Relaxed point defects in Pd15Ca3Bi2 (P4/mmm)

Each is one defect in a periodic cell, named by the atoms that it adds and removes. Nearby atoms may have rearranged, and its site needn't be the most stable one. Unless it was free, the lattice is the bulk crystal's, which may come from another functional.

One interstitial H atom (Bi8Ca12HPd60), relaxed in r2SCAN with the lattice free:
81
Lattice="8.1887 -0.0011 0.0015 8.1875 8.1875 0.0031 20.4727 20.4727 20.5005" pbc="T T T"
Pd 8.172 4.072 0.003
Ca 6.118 6.116 0
Pd 12.263 8.169 0.005
Pd 8.187 8.185 0.061
Pd 6.127 4.078 2.061
Pd 10.222 4.076 2.061
Pd 8.173 6.117 2.063
Pd 12.268 6.124 2.063
Pd 10.227 8.174 2.063
Pd 14.308 8.17 2.065
Pd 12.267 10.219 2.062
Pd 16.365 10.224 2.065
Ca 6.128 6.125 4.063
Ca 10.221 6.125 4.062
Pd 8.174 8.172 4.143
Ca 10.221 10.219 4.064
Ca 14.316 10.217 4.064
Pd 12.268 12.266 4.148
Pd 12.269 8.171 4.153
Pd 16.362 12.266 4.155
Pd 10.22 8.172 6.192
Pd 14.317 8.171 6.194
Pd 12.268 10.217 6.192
Pd 16.362 10.217 6.193
Pd 14.315 12.265 6.193
Pd 18.408 12.264 6.194
Pd 16.362 14.314 6.195
Pd 20.456 14.311 6.194
Bi 10.221 10.219 8.136
Bi 14.315 10.218 8.136
Bi 14.315 14.313 8.136
Bi 18.409 14.312 8.137
Pd 12.268 12.265 8.252
Pd 16.361 12.264 8.257
Pd 16.363 16.36 8.256
Pd 20.455 16.358 8.259
Pd 14.314 12.265 10.24
Pd 18.407 12.264 10.238
Pd 16.361 14.312 10.239
Pd 20.456 14.31 10.241
Pd 18.408 16.358 10.242
Pd 22.503 16.358 10.24
Pd 20.455 18.404 10.24
Pd 24.549 18.405 10.244
Pd 12.264 12.262 12.214
Pd 16.361 12.266 12.223
Pd 16.36 16.358 12.221
Pd 20.457 16.358 12.224
Bi 14.314 14.312 12.348
Bi 18.409 14.31 12.349
Bi 18.409 18.407 12.349
Bi 22.501 18.406 12.351
Pd 16.361 14.313 14.288
Pd 20.456 14.306 14.288
Pd 18.41 16.359 14.286
Pd 22.504 16.358 14.289
Pd 20.455 18.406 14.293
Pd 24.55 18.407 14.287
Pd 22.497 20.453 14.289
Pd 26.596 20.452 14.294
Pd 16.361 16.359 16.333
Pd 20.461 16.359 16.33
Pd 20.456 20.454 16.323
Pd 24.55 20.458 16.331
Ca 18.4 18.398 16.415
Ca 22.516 18.406 16.414
Ca 22.505 22.503 16.42
Ca 26.597 22.513 16.415
Pd 22.529 20.456 18.423
Pd 26.546 20.466 18.414
Pd 24.549 22.505 18.425
Pd 28.647 22.525 18.425
Pd 26.588 24.544 18.432
Pd 30.696 24.546 18.426
Pd 28.657 26.542 18.415
Pd 32.735 26.585 18.433
H 20.068 20.066 18.867
Ca 22.515 22.513 20.49
Ca 26.591 22.51 20.499
Pd 24.553 24.55 20.497
Ca 30.701 26.588 20.5
